Relaxed crystal structures

BaMgCrF7 (P21/c), relaxed in r2SCAN+U:
{"group": "P2_1/c", "cell": {"a": 5.516, "b": 9.807, "c": 9.554, "beta": 93.04}, "sites": [["Ba", "4e", 0.2385, 0.1784, 0.0006], ["Mg", "4e", 0.1948, 0.6054, 0.811], ["Cr", "4e", 0.3057, 0.6137, 0.187], ["F", "4e", 0.0267, 0.7123, 0.2495], ["F", "4e", 0.1165, 0.5426, 0.6267], ["F", "4e", 0.1297, 0.047, 0.6312], ["F", "4e", 0.2424, 0.6902, 0.0012], ["F", "4e", 0.3833, 0.5447, 0.3665], ["F", "4e", 0.3906, 0.0503, 0.3736], ["F", "4e", 0.4744, 0.7211, 0.7466]]}

RaCaCrF7 (P21/c), relaxed in r2SCAN+U:
{"group": "P2_1/c", "cell": {"a": 5.622, "b": 10.951, "c": 9.559, "beta": 92.04}, "sites": [["Ra", "4e", 0.2335, 0.1562, -0.0184], ["Ca", "4e", 0.2155, 0.5778, 0.8613], ["Cr", "4e", 0.3056, 0.6526, 0.199], ["F", "4e", 0.0305, 0.7321, 0.2728], ["F", "4e", 0.1158, 0.528, 0.6465], ["F", "4e", 0.1419, -0.0183, 0.6094], ["F", "4e", 0.2339, 0.7354, 0.0271], ["F", "4e", 0.3883, 0.5574, 0.3582], ["F", "4e", 0.4151, 0.0984, 0.3942], ["F", "4e", 0.4917, 0.712, 0.7726]]}

RaMgCrF7 (P21/c), relaxed in r2SCAN+U:
{"group": "P2_1/c", "cell": {"a": 5.598, "b": 9.922, "c": 9.669, "beta": 93.06}, "sites": [["Ra", "4e", 0.2407, 0.1818, 0.001], ["Mg", "4e", 0.1978, 0.6059, 0.8103], ["Cr", "4e", 0.3023, 0.613, 0.1868], ["F", "4e", 0.0303, 0.7129, 0.2491], ["F", "4e", 0.1236, 0.5443, 0.628], ["F", "4e", 0.123, 0.0447, 0.6337], ["F", "4e", 0.2435, 0.6861, 0.0011], ["F", "4e", 0.3747, 0.546, 0.3647], ["F", "4e", 0.3988, 0.0462, 0.3705], ["F", "4e", 0.4699, 0.7234, 0.7455]]}

SrMgCrF7 (P21/c), relaxed in r2SCAN+U:
{"group": "P2_1/c", "cell": {"a": 5.369, "b": 9.657, "c": 9.354, "beta": 92.63}, "sites": [["Sr", "4e", 0.2324, 0.1667, -0.0007], ["Mg", "4e", 0.1913, 0.6033, 0.8136], ["Cr", "4e", 0.3097, 0.6167, 0.1887], ["F", "4e", 0.0189, 0.7125, 0.2543], ["F", "4e", 0.1052, 0.5408, 0.6247], ["F", "4e", 0.1399, 0.0475, 0.629], ["F", "4e", 0.2339, 0.6969, 0.0029], ["F", "4e", 0.3983, 0.5455, 0.3717], ["F", "4e", 0.3793, 0.0581, 0.3785], ["F", "4e", 0.4817, 0.7157, 0.7473]]}

BaCaCrF7 (P21/c), relaxed in r2SCAN+U:
{"group": "P2_1/c", "cell": {"a": 5.524, "b": 10.859, "c": 9.45, "beta": 91.92}, "sites": [["Ba", "4e", 0.2308, 0.1527, -0.0196], ["Ca", "4e", 0.2163, 0.5766, 0.8615], ["Cr", "4e", 0.3087, 0.6545, 0.1995], ["F", "4e", 0.0268, 0.7325, 0.2745], ["F", "4e", 0.1078, 0.5257, 0.6444], ["F", "4e", 0.1474, -0.0179, 0.6093], ["F", "4e", 0.2287, 0.7384, 0.0273], ["F", "4e", 0.3996, 0.5572, 0.3589], ["F", "4e", 0.4078, 0.1041, 0.3987], ["F", "4e", 0.4983, 0.7091, 0.7724]]}

BaMgScF7 (P21/c), relaxed in r2SCAN+U:
{"group": "P2_1/c", "cell": {"a": 5.604, "b": 9.99, "c": 9.672, "beta": 92.58}, "sites": [["Ba", "4e", 0.2363, 0.1766, 0.0034], ["Mg", "4e", 0.1956, 0.6101, 0.8085], ["Sc", "4e", 0.3037, 0.6042, 0.185], ["F", "4e", 0.024, 0.7169, 0.247], ["F", "4e", 0.1007, 0.538, 0.6316], ["F", "4e", 0.1218, 0.0583, 0.6243], ["F", "4e", 0.252, 0.6928, 0.9951], ["F", "4e", 0.3947, 0.5404, 0.3719], ["F", "4e", 0.3722, 0.0489, 0.3737], ["F", "4e", 0.4737, 0.7181, 0.7452]]}
